Relaxed crystal structures

Pt2GaSb (Pmmn), relaxed in r2SCAN:
{"group": "Pmmn", "origin": 2, "cell": {"a": 4.037, "b": 5.467, "c": 6.811}, "sites": [["Pt", "4e", 0.25, 0.4953, 0.2334], ["Sb", "2a", 0.25, 0.25, 0.5931], ["Ga", "2b", 0.25, 0.75, 0.9155]]}

Pt3Tl2Ga (P6/mmm), relaxed in r2SCAN:
{"group": "P6/mmm", "cell": {"a": 5.628, "c": 8.936}, "sites": [["Pt", "6i", 0.5, 0, 0.2204], ["Ga", "2c", "1/3", "2/3", 0], ["Tl", "2d", "1/3", "2/3", 0.5], ["Tl", "2e", 0, 0, 0.2387]]}

Pt4Cu3Ga (I4/mmm), relaxed in r2SCAN:
{"group": "I4/mmm", "cell": {"a": 5.602, "c": 6.979}, "sites": [["Pt", "8f", 0.25, 0.25, 0.25], ["Ga", "2a", 0, 0, 0], ["Cu", "2b", 0, 0, 0.5], ["Cu", "4c", 0, 0.5, 0]]}

Pt3Hg2Ga (P6/mmm), relaxed in r2SCAN:
{"group": "P6/mmm", "cell": {"a": 5.635, "c": 8.567}, "sites": [["Pt", "6i", 0.5, 0, 0.2252], ["Ga", "2c", "1/3", "2/3", 0], ["Hg", "2d", "1/3", "2/3", 0.5], ["Hg", "2e", 0, 0, 0.2314]]}

Pt2HgGa (P4/mmm), relaxed in r2SCAN:
{"group": "P4/mmm", "cell": {"a": 2.912, "c": 7.664}, "sites": [["Pt", "2h", 0.5, 0.5, 0.2115], ["Ga", "1a", 0, 0, 0], ["Hg", "1b", 0, 0, 0.5]]}

Pt3Ag3Ga (P-6m2), relaxed in r2SCAN:
{"group": "P-6m2", "cell": {"a": 5.646, "c": 8.572}, "sites": [["Pt", "6n", 0.5, 0.5, 0.2231], ["Ga", "1c", "1/3", "2/3", 0], ["Ga", "1e", "2/3", "1/3", 0], ["Ag", "2g", 0, 0, 0.2087], ["Ag", "1d", "1/3", "2/3", 0.5], ["Ag", "3k", 0.8338, 0.1662, 0.5]]}

Pt4Ag4Ga (P-3m1), relaxed in r2SCAN:
{"group": "P-3m1", "cell": {"a": 5.641, "c": 10.91}, "sites": [["Pt", "6i", 0.4996, 0.5004, 0.1761], ["Pt", "2d", "1/3", "2/3", 0.3857], ["Ga", "2d", "1/3", "2/3", -0.0003], ["Ag", "2c", 0, 0, 0.1613], ["Ag", "6i", 0.8327, 0.1673, 0.3938]]}

Pt7Ag9Ga2 (P3m1), relaxed in r2SCAN:
{"group": "P3m1", "cell": {"a": 5.658, "c": 10.912}, "sites": [["Pt", "3d", 0.4991, 0.5009, 0.175], ["Pt", "3d", 0.4999, 0.5001, 0.8243], ["Pt", "1b", "1/3", "2/3", 0.3886], ["Ga", "1b", "1/3", "2/3", -0.001], ["Ga", "1c", "2/3", "1/3", 0.0002], ["Ag", "1a", 0, 0, 0.1544], ["Ag", "1a", 0, 0, 0.8348], ["Ag", "3d", 0.834, 0.166, 0.3895], ["Ag", "3d", 0.167, 0.833, 0.6052], ["Ag", "1c", "2/3", "1/3", 0.6086]]}

Pt4Ag4Ga (C2/m), relaxed in revTPSS:
{"group": "C2/m", "cell": {"a": 9.686, "b": 5.592, "c": 11.818, "beta": 114.12}, "sites": [["Pt", "4i", 0.5882, 0, 0.1811], ["Pt", "8j", 0.3374, 0.2475, 0.1788], ["Pt", "4i", 0.5267, 0, 0.3932], ["Ga", "4i", 0.3343, 0, -0.0009], ["Ag", "4i", 0.0748, 0, 0.1549], ["Ag", "4i", 0.0285, 0, 0.39], ["Ag", "8j", 0.7783, 0.2515, 0.393]]}

Pt4Ag4Ga (R-3m), relaxed in revTPSS:
{"group": "R-3m", "cell": {"a": 5.586, "c": 32.506}, "sites": [["Pt", "18h", 0.5006, 0.4994, 0.0596], ["Pt", "6c", 0, 0, 0.2035], ["Ga", "6c", 0, 0, 0.3335], ["Ag", "6c", 0, 0, 0.0517], ["Ag", "18h", 0.502, 0.498, 0.2025]]}

Pt5Ag3Ga2 (P-6m2), relaxed in revTPSS:
{"group": "P-6m2", "cell": {"a": 5.569, "c": 12.464}, "sites": [["Pt", "3j", 0.5, 0.5, 0], ["Pt", "6n", 0.499, 0.501, 0.3141], ["Pt", "1d", "1/3", "2/3", 0.5], ["Ga", "2h", "1/3", "2/3", 0.1589], ["Ga", "2i", "2/3", "1/3", 0.1596], ["Ag", "1a", 0, 0, 0], ["Ag", "2g", 0, 0, 0.2965], ["Ag", "3k", 0.8347, 0.1653, 0.5]]}

Pt3Ag5Ga (P-3m1), relaxed in r2SCAN:
{"group": "P-3m1", "cell": {"a": 5.687, "c": 10.864}, "sites": [["Pt", "6i", 0.4998, 0.5002, 0.1746], ["Ga", "2d", "1/3", "2/3", -0.0005], ["Ag", "2d", "1/3", "2/3", 0.3923], ["Ag", "2c", 0, 0, 0.1571], ["Ag", "6i", 0.8344, 0.1656, 0.3904]]}
